Relaxed structures: I-42m Cu2ZnSiTe4(103) on I-42d CuInSe2(103)

1 cell of Cu2ZnSiTe4(103) on 1 of CuInSe2(103), with [010] along [010]; the film is strained by −2.5% and −2.8% in the plane and +2.3% along its normal. The learned potential PET-MAD placed the film on the substrate, for up to three pairs of terminations. DFT then relaxed up to 6 Å on each side of the interface, with the rest of the substrate held and the rest of the film rigid, and the same atoms of each slab alone.

The interface (28 Cu, 14 In, 28 Se, 7 Si, 28 Te and 7 Zn atoms), relaxed in r2SCAN+rVV10:
112
Lattice="5.7861 0 0 -2.893 10.4423 0 0 0 60.48" pbc="T T F"
Se 4.511 4.413 7.432
Se 4.524 0.731 8.228
Cu 2.993 5.796 8.297
Cu 3.323 2.751 8.643
In 0.45 9.316 9.372
Se 1.503 6.925 9.549
In -0.106 4.821 9.67
Se 1.427 2.701 10.075
Cu 5.545 0.83 10.381
Se -1.619 9.345 10.941
Cu 2.996 7.281 11.432
Se -1.421 5.368 11.884
In 2.863 3.25 12.169
Se 4.518 1.246 12.555
In 0 9.687 12.99
Se 1.446 7.532 13.295
Cu 0 5.668 13.795
Se 1.272 3.658 14.197
Cu 0 1.649 14.599
Se -1.446 10.227 15.098
In 2.893 8.072 15.403
Se -1.272 6.063 15.805
In 2.893 4.053 16.208
Se 4.34 1.898 16.513
Cu 2.893 0.034 17.012
Se 1.272 8.467 17.414
Cu 0 6.458 17.816
Se 1.446 4.593 18.316
In 0 2.439 18.621
Se 1.621 0.429 19.023
In 2.893 8.862 19.425
Se -1.446 6.707 19.73
Cu 2.893 4.843 20.229
Se 4.165 2.834 20.632
Cu 2.893 0.824 21.034
Se 1.446 9.402 21.533
In 0 7.248 21.838
Se 1.621 5.238 22.24
In 0 3.229 22.642
Se 1.446 1.074 22.947
Cu 2.893 9.652 23.447
Se -1.621 7.643 23.849
Cu 2.897 5.632 24.247
Se 4.331 3.758 24.748
In 2.891 1.593 25.056
Se 1.634 10.041 25.461
In 0.017 8.041 25.843
Se 1.436 5.857 26.154
Cu 0.043 3.958 26.627
Se 1.256 1.942 27.047
Cu 2.805 10.425 27.547
Se -1.469 8.565 27.929
In 2.957 6.38 28.201
Se 4.481 4.311 28.614
In 2.859 2.237 29.094
Se 4.332 0.191 29.494
Cu -0.115 8.884 29.875
Te 1.293 6.828 30.438
Zn -0.184 4.656 30.781
Te 1.254 2.599 31.304
Cu 5.492 0.606 31.516
Te -1.58 9.147 31.956
Si 2.802 7.132 32.511
Te 4.139 5.047 32.932
Cu 2.667 3.038 33.341
Te 4.234 1.099 33.688
Zn -0.189 9.495 34.159
Te 1.344 7.406 34.576
Cu -0.204 5.45 34.97
Te 1.242 3.434 35.369
Si -0.191 1.404 35.825
Te -1.628 9.857 36.325
Cu 2.701 7.836 36.67
Te -1.556 5.881 37.078
Zn 2.678 3.824 37.506
Te 4.24 1.778 37.943
Cu -0.189 10.27 38.36
Te 1.251 8.24 38.697
Si -0.191 6.238 39.19
Te 1.265 4.249 39.691
Cu -0.192 2.228 40.035
Te 1.337 0.273 40.443
Zn 2.678 8.658 40.871
Te -1.546 6.612 41.308
Cu 2.704 4.662 41.726
Te 4.144 2.632 42.062
Si 2.702 0.63 42.556
Te 1.265 9.083 43.056
Cu -0.192 7.062 43.401
Te 1.337 5.107 43.809
Zn -0.215 3.05 44.237
Te 1.347 1.004 44.674
Cu 2.704 9.496 45.091
Te -1.642 7.466 45.428
Si 2.702 5.464 45.921
Te 4.158 3.475 46.422
Cu 2.701 1.454 46.766
Te 1.337 9.941 47.174
Zn -0.215 7.884 47.602
Te 1.327 5.804 48.046
Cu -0.186 3.819 48.438
Te 1.331 1.839 48.832
Si 2.745 10.289 49.297
Te -1.761 8.141 49.717
Te 4.288 4.437 50.507
Cu 2.337 6.15 50.471
Zn 2.895 2.187 51.025
Cu 0.188 8.584 51.181
Te 4.492 0.2 51.477
Si 0.701 4.752 51.766
Te 1.264 6.938 52.705
Te 1.393 2.795 53.048

The strained slab of I-42m Cu2ZnSiTe4(103) alone (14 Cu, 7 Si, 28 Te and 7 Zn atoms), relaxed in r2SCAN+rVV10:
56
Lattice="5.7861 0 0 -2.893 10.4423 0 0 0 35.84" pbc="T T F"
Te 1.711 6.592 6.532
Te 1.631 2.466 6.893
Cu 0.022 8.159 7.184
Zn 0.405 4.547 7.624
Te -1.776 9.264 8.322
Cu 0.302 1.3 8.552
Si 2.835 7.045 8.763
Te 4.141 4.922 9.245
Cu 2.347 2.988 9.296
Te 4.135 1.169 10.045
Zn -0.168 9.42 10.418
Te 1.35 7.324 10.839
Cu -0.206 5.375 11.267
Te 1.27 3.368 11.596
Si -0.189 1.365 12.105
Te -1.627 9.819 12.605
Cu 2.703 7.798 12.95
Te -1.554 5.843 13.358
Zn 2.68 3.786 13.786
Te 4.242 1.74 14.223
Cu -0.187 10.232 14.64
Te 1.253 8.202 14.977
Si -0.189 6.2 15.47
Te 1.266 4.211 15.971
Cu -0.19 2.189 16.315
Te 1.338 0.235 16.723
Zn 2.68 8.62 17.151
Te -1.544 6.574 17.588
Cu 2.706 4.624 18.006
Te 4.146 2.593 18.342
Si 2.704 0.591 18.835
Te 1.266 9.045 19.336
Cu -0.19 7.024 19.681
Te 1.338 5.069 20.089
Zn -0.213 3.012 20.517
Te 1.349 0.966 20.954
Cu 2.706 9.458 21.371
Te -1.64 7.428 21.707
Si 2.704 5.426 22.201
Te 4.16 3.437 22.701
Cu 2.703 1.415 23.046
Te 1.339 9.903 23.454
Zn -0.213 7.846 23.882
Te 1.329 5.766 24.326
Cu -0.184 3.78 24.718
Te 1.333 1.801 25.112
Si 2.747 10.25 25.577
Te -1.759 8.102 25.997
Te 4.29 4.398 26.787
Cu 2.338 6.111 26.751
Zn 2.897 2.149 27.305
Cu 0.19 8.546 27.461
Te 4.494 0.161 27.757
Si 0.703 4.714 28.046
Te 1.266 6.9 28.985
Te 1.395 2.757 29.328

The interface (28 Cu, 14 In, 28 Se, 7 Si, 28 Te and 7 Zn atoms), relaxed in r2SCAN+rVV10:
112
Lattice="5.7861 0 0 -2.893 10.4423 0 0 0 60.48" pbc="T T F"
Se 1.65 6.345 7.462
Se 1.608 2.144 8.285
In 0.486 4.49 8.52
Se -1.49 8.426 9.188
In 0.384 0.287 9.514
Cu 2.697 6.506 9.56
Se 4.181 4.542 10.078
Cu 2.765 2.543 10.36
Se 4.184 0.664 11.069
In -0.015 8.8 11.278
Se 1.637 6.852 11.724
In -0.037 4.88 12.131
Se 1.446 2.746 12.405
Cu -0.003 0.86 12.881
Se -1.621 9.291 13.324
Cu 2.893 7.282 13.726
Se -1.446 5.418 14.225
In 2.893 3.263 14.53
Se 4.514 1.254 14.933
In 0 9.687 15.335
Se 1.446 7.532 15.64
Cu 0 5.668 16.139
Se 1.272 3.658 16.541
Cu 0 1.649 16.944
Se -1.446 10.227 17.443
In 2.893 8.072 17.748
Se -1.272 6.063 18.15
In 2.893 4.053 18.552
Se 4.34 1.898 18.857
Cu 2.893 0.034 19.357
Se 1.272 8.467 19.759
Cu 0 6.458 20.161
Se 1.446 4.593 20.66
In 0 2.439 20.965
Se 1.621 0.429 21.367
In 2.893 8.862 21.77
Se -1.446 6.707 22.075
Cu 2.893 4.843 22.574
Se 4.165 2.834 22.976
Cu 2.893 0.824 23.378
Se 1.446 9.402 23.878
In 0 7.248 24.183
Se 1.625 5.245 24.618
In -0.002 3.22 24.98
Se 1.458 1.086 25.284
Cu 2.911 9.669 25.781
Se -1.629 7.635 26.18
Cu 2.922 5.612 26.627
Se 4.367 3.757 27.09
In 2.805 1.669 27.46
Se 1.563 10.08 27.742
In 0.069 7.997 28.12
Se 1.544 5.864 28.627
Cu 0.021 4.001 29.019
Se 1.27 2.014 29.479
Cu 5.671 0.121 29.739
Te -1.666 8.465 30.279
Si 2.759 6.301 30.598
Te 4.217 4.323 30.998
Cu 2.646 2.37 31.368
Te 4.249 0.455 31.83
Zn -0.087 8.816 32.395
Te 1.35 6.667 32.69
Cu -0.224 4.726 33.093
Te 1.294 2.753 33.474
Si -0.156 0.754 33.955
Te -1.636 9.156 34.474
Cu 2.7 7.127 34.786
Te 4.244 5.186 35.203
Zn 2.71 3.117 35.654
Te 4.252 1.049 36.077
Cu -0.177 9.541 36.494
Te 1.264 7.511 36.831
Si -0.178 5.509 37.324
Te 1.277 3.52 37.825
Cu -0.179 1.499 38.169
Te -1.544 9.986 38.577
Zn 2.691 7.929 39.005
Te -1.534 5.883 39.442
Cu 2.716 3.933 39.86
Te 4.157 1.903 40.196
Si -0.178 10.343 40.69
Te 1.277 8.354 41.19
Cu -0.179 6.333 41.535
Te 1.349 4.378 41.943
Zn -0.202 2.321 42.371
Te 1.359 0.275 42.808
Cu 2.716 8.767 43.225
Te -1.63 6.737 43.562
Si 2.715 4.735 44.055
Te 4.17 2.746 44.556
Cu 2.714 0.725 44.9
Te 1.349 9.213 45.308
Zn -0.202 7.155 45.736
Te 1.359 5.109 46.173
Cu -0.176 3.159 46.59
Te 1.263 1.129 46.927
Si 2.715 9.569 47.42
Te -1.617 7.569 47.912
Cu 2.694 5.563 48.286
Te 4.254 3.611 48.706
Zn 2.733 1.521 49.103
Te 1.247 9.776 49.459
Cu -0.549 7.947 50.223
Te 1.263 6.016 50.314
Si -0.048 3.895 50.786
Cu -2.613 9.644 50.996
Te 1.137 1.685 51.188
Zn 3.33 6.387 51.929
Cu 2.931 2.811 52.322
Te -1.238 8.484 52.632
Te -1.143 4.346 53.019

The strained slab of I-42m Cu2ZnSiTe4(103) alone (14 Cu, 7 Si, 28 Te and 7 Zn atoms), relaxed in r2SCAN+rVV10:
56
Lattice="5.7861 0 0 -2.893 10.4423 0 0 0 35.84" pbc="T T F"
Te -1.432 8.134 6.52
Te 4.174 4.007 6.856
Si 3.54 6.189 7.72
Te 4.494 0.307 8.083
Cu 3.085 2.356 8.353
Zn -0.005 8.795 8.583
Te 1.413 6.517 9.044
Cu -0.523 4.743 9.083
Te 1.157 2.814 9.813
Si -0.138 0.668 10.271
Te -1.557 9.114 10.757
Cu 2.699 7.135 11.123
Te 4.249 5.175 11.486
Zn 2.7 3.105 11.943
Te 4.259 1.021 12.39
Cu -0.17 9.514 12.807
Te 1.27 7.483 13.144
Si -0.172 5.481 13.637
Te 1.283 3.492 14.137
Cu -0.173 1.471 14.482
Te -1.538 9.959 14.89
Zn 2.697 7.902 15.318
Te -1.527 5.855 15.755
Cu 2.723 3.905 16.172
Te 4.163 1.875 16.509
Si -0.172 10.315 17.002
Te 1.283 8.326 17.503
Cu -0.173 6.305 17.847
Te 1.355 4.35 18.255
Zn -0.196 2.293 18.684
Te 1.366 0.247 19.12
Cu 2.723 8.74 19.538
Te -1.623 6.709 19.874
Si 2.721 4.707 20.368
Te 4.176 2.718 20.868
Cu 2.72 0.697 21.213
Te 1.355 9.185 21.621
Zn -0.196 7.128 22.049
Te 1.366 5.081 22.486
Cu -0.17 3.131 22.903
Te 1.27 1.101 23.24
Si 2.721 9.541 23.733
Te -1.611 7.541 24.224
Cu 2.701 5.535 24.599
Te 4.26 3.583 25.019
Zn 2.739 1.493 25.416
Te 1.254 9.748 25.772
Cu -0.542 7.92 26.535
Te 1.269 5.988 26.627
Si -0.042 3.867 27.098
Cu -2.607 9.616 27.309
Te 1.143 1.657 27.501
Zn 3.336 6.359 28.242
Cu 2.937 2.784 28.635
Te -1.231 8.456 28.945
Te -1.136 4.318 29.331

The interface (28 Cu, 14 In, 28 Se, 7 Si, 28 Te and 7 Zn atoms), relaxed in r2SCAN+rVV10:
112
Lattice="5.7861 0 0 -2.893 10.4423 0 0 0 60.48" pbc="T T F"
Se 4.511 4.413 7.419
Se 4.524 0.731 8.214
Cu 2.993 5.796 8.283
Cu 3.323 2.751 8.63
In 0.45 9.316 9.358
Se 1.503 6.925 9.535
In -0.106 4.821 9.656
Se 1.427 2.701 10.061
Cu 5.545 0.83 10.367
Se -1.619 9.345 10.927
Cu 2.996 7.281 11.418
Se -1.421 5.368 11.871
In 2.863 3.25 12.155
Se 4.518 1.246 12.541
In 0 9.687 12.977
Se 1.446 7.532 13.282
Cu 0 5.668 13.781
Se 1.272 3.658 14.183
Cu 0 1.649 14.586
Se -1.446 10.227 15.085
In 2.893 8.072 15.39
Se -1.272 6.063 15.792
In 2.893 4.053 16.194
Se 4.34 1.898 16.499
Cu 2.893 0.034 16.999
Se 1.272 8.467 17.401
Cu 0 6.458 17.803
Se 1.446 4.593 18.302
In 0 2.439 18.607
Se 1.621 0.429 19.009
In 2.893 8.862 19.412
Se -1.446 6.707 19.717
Cu 2.893 4.843 20.216
Se 4.165 2.834 20.618
Cu 2.893 0.824 21.02
Se 1.446 9.402 21.52
In 0 7.248 21.825
Se 1.621 5.238 22.227
In 0 3.229 22.629
Se 1.446 1.074 22.934
Cu 2.893 9.652 23.433
Se -1.621 7.643 23.835
Cu 2.922 5.62 24.216
Se 4.347 3.754 24.765
In 2.905 1.581 25.036
Se 1.628 10.024 25.439
In -0.027 8.046 25.868
Se 1.438 5.854 26.101
Cu 0.05 3.983 26.664
Se 1.27 1.956 27.034
Cu 2.872 10.387 27.506
Se -1.421 8.559 27.984
In 2.877 6.48 28.166
Se 4.463 4.326 28.667
In 2.911 2.057 29.063
Se 4.328 0.014 29.398
Te 1.081 6.968 30.276
Si -0.123 4.769 30.667
Te 1.152 2.654 31.213
Cu 5.476 0.547 31.383
Te -1.423 9.208 31.795
Zn 2.745 7.258 32.363
Te 4.183 5.062 32.714
Cu 2.701 3.066 33.176
Te 4.169 1.054 33.512
Si -0.225 9.523 33.983
Te 1.237 7.515 34.502
Cu -0.228 5.489 34.811
Te 1.317 3.541 35.245
Zn -0.214 1.459 35.69
Te -1.561 9.841 36.118
Cu 2.689 7.891 36.536
Te 4.129 5.861 36.872
Si 2.687 3.859 37.366
Te 4.143 1.87 37.866
Cu -0.207 10.291 38.211
Te 1.322 8.336 38.619
Zn -0.23 6.279 39.047
Te 1.332 4.233 39.484
Cu -0.204 2.283 39.901
Te 1.236 0.253 40.238
Si 2.687 8.693 40.731
Te -1.643 6.704 41.231
Cu 2.686 4.683 41.576
Te 4.215 2.728 41.984
Zn 2.663 0.671 42.412
Te 1.332 9.067 42.849
Cu -0.204 7.117 43.266
Te 1.236 5.087 43.603
Si -0.206 3.085 44.096
Te 1.25 1.096 44.597
Cu 2.686 9.517 44.941
Te -1.571 7.562 45.349
Zn 2.663 5.505 45.778
Te 4.225 3.459 46.214
Cu 2.689 1.509 46.632
Te 1.236 9.921 46.968
Si -0.206 7.919 47.462
Te 1.248 5.919 47.953
Cu -0.226 3.913 48.328
Te 1.333 1.961 48.747
Zn 2.706 10.313 49.144
Te -1.673 8.126 49.5
Cu 2.317 6.297 50.264
Te 4.128 4.366 50.355
Si 2.818 2.244 50.827
Cu 0.253 7.993 51.038
Te 4.002 0.035 51.23
Zn 0.409 4.737 51.97
Cu 0.011 1.161 52.364
Te 1.628 6.833 52.673
Te 1.723 2.695 53.06
